Relaxed structures: Pbam PbZrO3(011) on I4/mcm BaTe2(101)

2 cells of PbZrO3(011) on 4 of BaTe2(101), with [100] along [10-1]; the film is strained by +0.3% and −2.4% in the plane and +0.9% along its normal. The learned potential PET-MAD placed the film on the substrate, for up to three pairs of terminations. DFT then relaxed up to 6 Å on each side of the interface, with the rest of the substrate held and the rest of the film rigid, and the same atoms of each slab alone.

The interface (32 Ba, 144 O, 48 Pb, 64 Te and 48 Zr atoms), relaxed in r2SCAN+rVV10:
336
Lattice="-9.7266 6.1039 0 -7.661 -12.2078 0 0 0 56" pbc="T T F"
Te -10.286 -6.352 6.509
Te -13.234 -0.248 6.509
Te -6.455 -0.248 6.509
Te -9.403 5.856 6.509
Ba -10.1 -10.136 7.238
Ba -13.048 -4.032 7.238
Ba -6.27 -4.032 7.238
Ba -9.218 2.072 7.238
Te -12.677 -7.662 7.657
Te -5.899 -7.662 7.657
Te -8.847 -1.558 7.657
Te -2.068 -1.558 7.657
Te -7.885 -8.9 9.504
Te -10.833 -2.796 9.504
Te -4.054 -2.796 9.504
Te -7.003 3.308 9.504
Ba -17.07 -6.286 9.976
Ba -10.292 -6.286 9.976
Ba -13.24 -0.182 9.976
Ba -6.461 -0.182 9.976
Te -13.694 -5.294 10.619
Te -6.916 -5.294 10.619
Te -9.864 0.81 10.619
Te -3.085 0.81 10.619
Te -10.759 -9.098 12.209
Te -13.707 -2.994 12.209
Te -6.929 -2.994 12.209
Te -9.877 3.11 12.209
Ba -7.37 -8.136 12.843
Ba -10.318 -2.032 12.843
Ba -3.54 -2.033 12.843
Ba -6.488 4.071 12.843
Te -16.488 -5.503 13.477
Te -9.71 -5.503 13.477
Te -12.658 0.601 13.477
Te -5.88 0.601 13.477
Te -11.809 -6.516 15.014
Te -5.03 -6.516 15.014
Te -7.978 -0.413 15.014
Te -1.2 -0.412 15.014
Ba -14.149 -3.883 15.649
Ba -7.37 -3.883 15.649
Ba -10.318 2.221 15.649
Ba -3.54 2.221 15.649
Te -7.811 -9.025 16.283
Te -10.759 -2.921 16.283
Te -3.981 -2.921 16.283
Te -6.929 3.183 16.283
Te -14.59 -6.694 17.82
Te -7.811 -6.694 17.82
Te -10.759 -0.59 17.82
Te -3.981 -0.59 17.82
Ba -11.201 -5.733 18.454
Ba -4.422 -5.733 18.454
Ba -7.37 0.371 18.454
Ba -0.592 0.371 18.454
Te -10.592 -9.203 19.088
Te -13.54 -3.099 19.088
Te -6.762 -3.099 19.088
Te -9.71 3.005 19.088
Te -15.639 -4.113 20.625
Te -8.861 -4.113 20.625
Te -11.809 1.991 20.625
Te -5.03 1.991 20.625
Ba -8.253 -7.583 21.259
Ba -11.201 -1.479 21.259
Ba -4.422 -1.479 21.259
Ba -7.37 4.625 21.259
Te -11.642 -6.621 21.893
Te -4.863 -6.621 21.893
Te -7.811 -0.517 21.893
Te -1.033 -0.517 21.893
Te -8.596 -10.384 23.416
Te -4.796 -4.315 23.443
Te -11.557 -4.372 23.541
Te -7.761 1.827 23.536
Ba -14.969 -3.356 23.961
Ba -11.199 2.757 23.95
Ba -8.088 -3.475 24.051
Ba -11.96 -9.47 24.233
Te -14.335 -6.866 24.621
Te -10.147 -0.692 24.588
Te -3.703 -0.681 24.728
Te -7.686 -6.96 24.813
Te -8.656 3.931 25.909
Te -5.796 -1.773 26.221
Te -9.823 -7.97 26.466
Te -11.199 -1.987 26.827
Ba -5.193 -5.422 26.979
Ba -1.196 0.645 27.028
Te -15.322 -4.065 27.128
Te -11.384 2.099 27.2
Te -8.834 -3.36 27.421
Ba -8.159 0.547 27.623
Ba -12.191 -5.596 27.692
Te -5.198 3.081 27.686
O -6.586 -4.244 28.58
O -13.353 -0.407 28.551
O -9.486 5.606 28.734
O -2.567 1.409 29.124
Pb -4.398 -0.013 29.289
Pb -13.972 -2.405 29.45
O -7.893 2.068 29.65
Pb -10.033 3.539 29.556
Zr -10.68 -8.885 29.727
Zr -15.67 -5.725 29.742
O -2.543 -1.338 29.691
Zr -11.914 0.364 29.691
Pb -9.119 -5.656 29.771
Zr -6.923 -2.763 29.794
O -11.219 -6.911 29.923
O -11.057 -4.23 29.869
O -7.409 -0.787 29.904
O -6.037 -7.305 29.969
O -13.667 -5.711 29.966
O -9.996 0.127 30.196
O -8.915 -8.357 30.395
O -6.474 -10.166 30.511
O -2.717 -4.198 30.774
O -5.213 -2.568 30.751
Pb -6.376 3.415 30.772
O -7.917 -3.825 31.15
O -12.468 -1.056 31.094
Pb -1.523 0.449 31.087
Zr -8.162 0.703 31.148
Zr -12.075 -5.415 31.225
Zr -7.127 -8.372 31.306
Pb -5.41 -5.475 31.336
Pb -10.399 -2.398 31.291
O -8.454 5.291 31.341
O -11.544 -9.503 31.408
Zr -3.243 -2.327 31.353
O -3.85 -0.217 31.703
O -6.354 1.345 31.996
O -9.041 2.452 32.099
O -10.043 -5.494 32.169
O -1.492 -1.745 32.258
O -7.352 -6.567 32.371
O -12.364 -3.694 32.367
O -14.968 -2.355 32.438
O -12.512 -6.733 32.8
O -7.669 -9.624 32.92
Zr -4.455 1.308 32.949
Zr -8.308 -4.777 33.049
Zr -13.12 -1.734 33.023
O -8.784 -0.093 33.041
Zr -9.219 4.293 32.995
Pb -10.382 -7.759 33.056
Pb -15.271 -4.58 33.056
Pb -6.167 -1.917 33.123
Pb -10.86 1.277 33.073
O -3.953 -2.84 33.284
O -6.32 -4.278 33.537
O -4.04 -5.97 33.574
O -11.19 -1.404 33.624
O -8.825 -3 33.813
O -2.639 1.476 33.912
O -7.515 4.38 34.114
O -0.184 -0.167 34.164
O -5.128 2.848 34.222
O -5.302 0.044 34.432
O -10.22 3.117 34.512
Zr -8.425 -10.376 34.691
Zr -13.289 -7.324 34.691
Pb -6.683 -7.255 34.665
Zr -4.521 -4.313 34.679
Pb -11.546 -4.203 34.665
Zr -9.384 -1.261 34.679
Pb -2.41 -1.347 34.702
Pb -7.273 1.705 34.702
O -8.503 -5.713 34.893
O -13.367 -2.661 34.893
O -11.204 -7.166 35.226
O -16.067 -4.114 35.226
O -8.636 -8.47 35.407
O -13.5 -5.419 35.407
O -5.453 -2.626 35.657
O -10.316 0.425 35.657
O -2.881 -3.929 35.844
O -7.745 -0.877 35.844
O -5.581 -5.388 36.175
O -10.444 -2.336 36.175
Zr -9.564 -6.787 36.392
Pb -7.404 -3.85 36.406
Zr -14.427 -3.735 36.392
Pb -12.268 -0.798 36.406
Zr -5.664 -0.724 36.379
Zr -10.528 2.328 36.379
Pb -4.016 2.457 36.372
Pb -8.879 5.509 36.372
O -8.742 -11.187 36.6
O -13.606 -8.135 36.6
O -1.281 -1.765 36.897
O -6.144 1.287 36.897
O -3.784 -0.353 37.089
O -8.647 2.699 37.089
O -5.282 -8.157 37.388
O -10.146 -5.105 37.388
O -7.786 -6.742 37.566
O -12.65 -3.69 37.566
O -10.204 -8.144 37.862
O -15.067 -5.092 37.862
Pb -7.933 -9.18 38.104
Zr -5.77 -6.303 38.084
Pb -12.797 -6.128 38.104
Pb -3.714 -3.352 38.063
Zr -10.633 -3.251 38.084
Pb -8.577 -0.3 38.063
Zr -2.007 -0.148 38.079
Zr -6.87 2.904 38.079
O -6.406 -1.284 38.292
O -11.27 1.768 38.292
O -6.54 -4.358 38.624
O -11.404 -1.306 38.624
O -3.967 -5.658 38.813
O -8.831 -2.606 38.813
O -4.944 2.799 39.045
O -9.808 5.851 39.045
O -10.034 -10.71 39.239
O -14.898 -7.658 39.239
O -2.51 -1.571 39.573
O -7.373 1.482 39.573
Zr -10.806 -8.766 39.779
Pb -8.643 -5.893 39.762
Zr -15.669 -5.714 39.779
Pb -13.507 -2.841 39.762
Zr -6.911 -2.712 39.784
Zr -11.774 0.339 39.784
Pb -5.205 0.492 39.804
Pb -10.068 3.544 39.804
O -6.37 -6.923 40.002
O -11.233 -3.871 40.002
O -8.782 -8.335 40.289
O -13.645 -5.283 40.289
O -6.418 -9.962 40.48
O -11.281 -6.91 40.48
O -5.132 -2.511 40.771
O -9.996 0.541 40.771
O -2.768 -4.142 40.967
O -7.631 -1.09 40.967
O -7.837 -3.879 41.261
O -12.7 -0.827 41.261
Pb -9.173 -11.224 41.458
Zr -7.011 -8.282 41.472
Pb -14.037 -8.172 41.458
Pb -4.901 -5.316 41.495
Zr -11.875 -5.23 41.472
Pb -9.764 -2.264 41.495
Zr -3.255 -2.137 41.484
Zr -8.118 0.915 41.484
O -10.994 -9.681 41.686
O -15.857 -6.63 41.686
O -6.034 1.073 42.019
O -10.897 4.125 42.019
O -3.466 -0.232 42.2
O -8.329 2.82 42.2
O -7.944 -6.595 42.45
O -12.807 -3.543 42.45
O -5.372 -7.897 42.637
O -10.235 -4.845 42.637
O -8.072 -9.357 42.968
O -12.935 -6.305 42.968
Pb -9.895 -7.819 43.199
Pb -14.758 -4.767 43.199
Zr -8.155 -4.692 43.172
Zr -13.018 -1.64 43.172
Pb -6.506 -1.512 43.165
Pb -11.37 1.54 43.165
Zr -4.393 1.452 43.185
Zr -9.257 4.504 43.185
O -3.572 -2.949 43.394
O -8.435 0.104 43.394
O -3.853 -5.722 43.581
O -8.716 -2.67 43.581
O -6.322 -4.239 44.024
O -11.186 -1.188 44.024
O -7.663 -12.095 44.227
O -12.527 -9.043 44.227
O -2.573 1.48 44.257
O -7.437 4.532 44.257
O -4.969 0.105 44.709
O -9.832 3.157 44.709
Zr -8.295 -10.238 44.85
Pb -6.247 -7.362 44.751
Zr -13.158 -7.186 44.85
Pb -11.11 -4.31 44.751
Pb -2.874 -1.105 44.779
Pb -7.737 1.947 44.779
Zr -4.453 -4.139 44.898
Zr -9.317 -1.087 44.898
O -8.938 -5.261 45.06
O -13.801 -2.209 45.06
O -9.257 -8.4 45.439
O -14.12 -5.348 45.439
O -6.496 -9.527 45.504
O -11.359 -6.475 45.504
O -7.307 -1.403 45.56
O -12.17 1.648 45.56
O -4.606 -2.428 45.935
O -9.469 0.624 45.935
Pb -11.158 -9.661 46.405
Pb -16.021 -6.609 46.405
O -4.885 -5.518 46.436
O -9.749 -2.466 46.436
Pb -7.515 -3.46 46.573
Pb -12.378 -0.408 46.573
Zr -9.532 -6.643 46.683
Zr -14.395 -3.591 46.683
Zr -5.629 -0.675 46.666
Zr -10.492 2.377 46.666
O -8.855 -10.921 46.822
O -13.718 -7.869 46.822
O -1.562 -1.941 47.168
O -6.425 1.111 47.168
O -7.625 -6.781 47.357
O -12.488 -3.73 47.357
O -3.887 -0.061 47.626
O -8.75 2.991 47.626
O -10.643 -7.864 47.882
O -9.811 -5.014 47.946
O -15.506 -4.812 47.882
O -14.674 -1.962 47.946
Zr -5.848 -6.337 47.991
Zr -10.711 -3.284 47.991
Zr -1.948 -0.2 47.962
Zr -6.811 2.852 47.962
O -6.305 -1.968 48.125
O -11.168 1.084 48.125
Pb -7.565 -10.006 48.81
Pb -12.429 -6.954 48.81
Pb -4.712 -2.991 49.174
Pb -9.576 0.061 49.174
O -5.65 -4.895 49.312
O -10.513 -1.844 49.312
O -0.983 0.404 49.521
O -5.846 3.456 49.521

The strained slab of Pbam PbZrO3(011) alone (144 O, 48 Pb and 48 Zr atoms), relaxed in r2SCAN+rVV10:
240
Lattice="-9.7266 6.1039 0 -7.661 -12.2078 0 0 0 34.56" pbc="T T F"
O -7.998 -3.258 6.693
O -12.858 -0.214 6.691
O -3.34 1.986 7.041
O -8.183 5.048 7.01
Pb -9.054 -5.065 7.423
Pb -13.914 -2.019 7.426
Pb -4.421 0.168 7.433
Pb -9.253 3.225 7.384
O -2.635 -0.93 8.104
O -7.496 2.132 8.102
Zr -10.784 -8.701 8.237
Zr -15.645 -5.653 8.23
Zr -7.026 -2.652 8.239
Zr -11.885 0.396 8.234
O -6.846 -10.031 8.274
O -5.975 -7.191 8.333
O -11.714 -6.976 8.273
O -10.842 -4.136 8.333
O -5.093 -2.78 8.624
O -9.95 0.276 8.613
O -9.018 -8.234 8.9
O -13.885 -5.186 8.906
O -2.571 -3.996 9.078
O -7.435 -0.939 9.082
O -7.784 -4.137 9.377
O -12.642 -1.086 9.377
Zr -7.099 -8.402 9.529
Zr -11.961 -5.347 9.53
Zr -3.315 -2.185 9.554
Zr -8.179 0.878 9.552
Pb -1.463 0.635 9.652
Pb -6.316 3.703 9.67
O -11.747 -9.486 9.811
O -16.617 -6.452 9.792
Pb -5.458 -5.384 9.814
Pb -10.32 -2.328 9.818
O -4.362 -0.338 10.144
O -9.232 2.697 10.166
O -10.133 -5.514 10.712
O -14.995 -2.463 10.712
O -1.666 -1.44 10.674
O -6.527 1.616 10.673
O -7.367 -6.64 10.777
O -12.231 -3.589 10.778
O -7.694 -9.78 11.149
O -12.558 -6.733 11.148
Zr -4.517 1.301 11.321
Zr -9.381 4.352 11.319
Zr -8.333 -4.814 11.36
Zr -13.196 -1.761 11.36
Pb -6.107 -1.762 11.435
Pb -10.963 1.293 11.435
Pb -10.377 -7.695 11.46
Pb -15.245 -4.642 11.458
O -4.002 -2.892 11.517
O -8.864 0.152 11.515
O -6.386 -4.29 11.937
O -11.249 -1.243 11.938
O -4.1 -5.986 11.957
O -8.961 -2.934 11.957
O -2.635 1.38 12.174
O -7.495 4.431 12.165
O -0.234 -0.16 12.622
O -5.1 2.892 12.625
O -5.38 0.083 12.816
O -10.245 3.139 12.819
Zr -8.467 -10.343 13.041
Zr -13.33 -7.291 13.041
Pb -6.724 -7.222 13.015
Zr -4.562 -4.28 13.028
Pb -11.587 -4.17 13.015
Zr -9.425 -1.228 13.028
Pb -2.451 -1.314 13.052
Pb -7.314 1.738 13.052
O -8.545 -5.68 13.243
O -13.408 -2.628 13.243
O -11.245 -7.133 13.575
O -16.109 -4.081 13.575
O -8.678 -8.438 13.757
O -13.541 -5.386 13.757
O -5.495 -2.594 14.007
O -10.358 0.458 14.007
O -2.923 -3.896 14.194
O -7.786 -0.844 14.194
O -5.623 -5.355 14.524
O -10.486 -2.303 14.524
Zr -9.605 -6.754 14.742
Zr -14.468 -3.702 14.742
Zr -5.706 -0.691 14.729
Zr -10.569 2.361 14.729
Pb -4.057 2.49 14.722
Pb -8.92 5.542 14.722
Pb -7.446 -3.817 14.756
Pb -12.309 -0.765 14.756
O -8.784 -11.155 14.95
O -13.647 -8.103 14.95
O -1.322 -1.733 15.246
O -6.186 1.319 15.246
O -3.825 -0.32 15.438
O -8.688 2.732 15.438
O -5.324 -8.124 15.738
O -10.187 -5.072 15.738
O -7.828 -6.709 15.916
O -12.691 -3.657 15.916
O -10.245 -8.111 16.211
O -15.109 -5.059 16.211
Zr -5.811 -6.27 16.434
Pb -3.755 -3.319 16.413
Zr -10.675 -3.218 16.434
Pb -8.618 -0.267 16.413
Zr -2.048 -0.115 16.428
Zr -6.912 2.937 16.428
Pb -7.975 -9.147 16.454
Pb -12.838 -6.095 16.454
O -6.448 -1.251 16.642
O -11.311 1.801 16.642
O -6.582 -4.325 16.974
O -11.445 -1.273 16.974
O -4.008 -5.626 17.162
O -8.872 -2.574 17.162
O -4.986 2.832 17.395
O -9.849 5.884 17.395
O -10.076 -10.677 17.588
O -14.939 -7.625 17.588
O -2.552 -1.538 17.923
O -7.415 1.514 17.923
Zr -10.847 -8.733 18.129
Pb -8.685 -5.86 18.112
Zr -15.711 -5.681 18.129
Pb -13.548 -2.808 18.112
Zr -6.952 -2.68 18.134
Zr -11.815 0.372 18.134
Pb -5.246 0.525 18.154
Pb -10.109 3.577 18.154
O -6.412 -6.89 18.352
O -11.275 -3.838 18.352
O -8.823 -8.302 18.638
O -13.687 -5.25 18.638
O -6.459 -9.93 18.829
O -11.322 -6.878 18.829
O -5.174 -2.478 19.12
O -10.037 0.574 19.12
O -2.809 -4.109 19.316
O -7.673 -1.057 19.316
O -7.878 -3.846 19.611
O -12.742 -0.795 19.611
Pb -9.215 -11.191 19.808
Zr -7.053 -8.249 19.821
Pb -14.078 -8.139 19.808
Pb -4.942 -5.283 19.845
Zr -11.916 -5.197 19.821
Pb -9.805 -2.231 19.845
Zr -3.296 -2.104 19.834
Zr -8.16 0.948 19.834
O -11.035 -9.649 20.036
O -15.899 -6.597 20.036
O -6.075 1.106 20.369
O -10.938 4.158 20.369
O -3.507 -0.199 20.55
O -8.371 2.853 20.55
O -7.985 -6.562 20.8
O -12.849 -3.51 20.8
O -5.413 -7.865 20.986
O -10.277 -4.813 20.986
O -8.113 -9.324 21.317
O -12.976 -6.272 21.317
Pb -9.937 -7.786 21.549
Pb -14.8 -4.734 21.549
Zr -8.196 -4.66 21.522
Zr -13.06 -1.608 21.522
Pb -6.548 -1.479 21.515
Zr -4.435 1.485 21.535
Pb -11.411 1.573 21.515
Zr -9.298 4.537 21.535
O -3.613 -2.916 21.743
O -8.477 0.136 21.743
O -3.894 -5.689 21.931
O -8.757 -2.637 21.931
O -6.364 -4.207 22.373
O -11.227 -1.155 22.373
O -7.705 -12.062 22.577
O -12.568 -9.01 22.577
O -2.615 1.513 22.606
O -7.478 4.565 22.606
Pb -6.288 -7.329 23.1
Pb -11.151 -4.277 23.1
Pb -2.915 -1.072 23.129
O -5.01 0.138 23.059
Pb -7.778 1.98 23.129
O -9.873 3.19 23.059
Zr -8.336 -10.206 23.199
Zr -13.199 -7.154 23.199
Zr -4.495 -4.107 23.247
Zr -9.358 -1.055 23.247
O -8.979 -5.228 23.41
O -13.843 -2.176 23.41
O -9.299 -8.367 23.789
O -14.162 -5.315 23.789
O -6.537 -9.494 23.853
O -11.4 -6.442 23.853
O -7.348 -1.371 23.91
O -12.211 1.681 23.91
O -4.647 -2.395 24.284
O -9.511 0.657 24.284
Pb -11.199 -9.628 24.755
Pb -16.062 -6.576 24.755
O -4.927 -5.485 24.786
O -9.79 -2.433 24.786
Pb -7.556 -3.427 24.922
Pb -12.419 -0.375 24.922
Zr -9.573 -6.61 25.032
Zr -14.436 -3.558 25.032
Zr -5.67 -0.642 25.016
Zr -10.534 2.41 25.016
O -8.896 -10.889 25.171
O -13.759 -7.836 25.171
O -1.603 -1.908 25.518
O -6.466 1.143 25.518
O -7.666 -6.749 25.707
O -12.53 -3.697 25.707
O -3.928 -0.028 25.976
O -8.791 3.024 25.976
O -10.684 -7.832 26.232
O -15.548 -4.78 26.232
Zr -5.889 -6.304 26.34
O -9.852 -4.981 26.295
Zr -10.752 -3.252 26.34
O -14.715 -1.929 26.295
Zr -1.989 -0.167 26.312
Zr -6.853 2.885 26.312
O -6.347 -1.935 26.474
O -11.21 1.117 26.474
Pb -7.607 -9.973 27.16
Pb -12.47 -6.921 27.16
Pb -4.754 -2.959 27.523
Pb -9.617 0.093 27.523
O -5.691 -4.863 27.662
O -10.554 -1.811 27.662
O -1.024 0.437 27.871
O -5.887 3.489 27.871
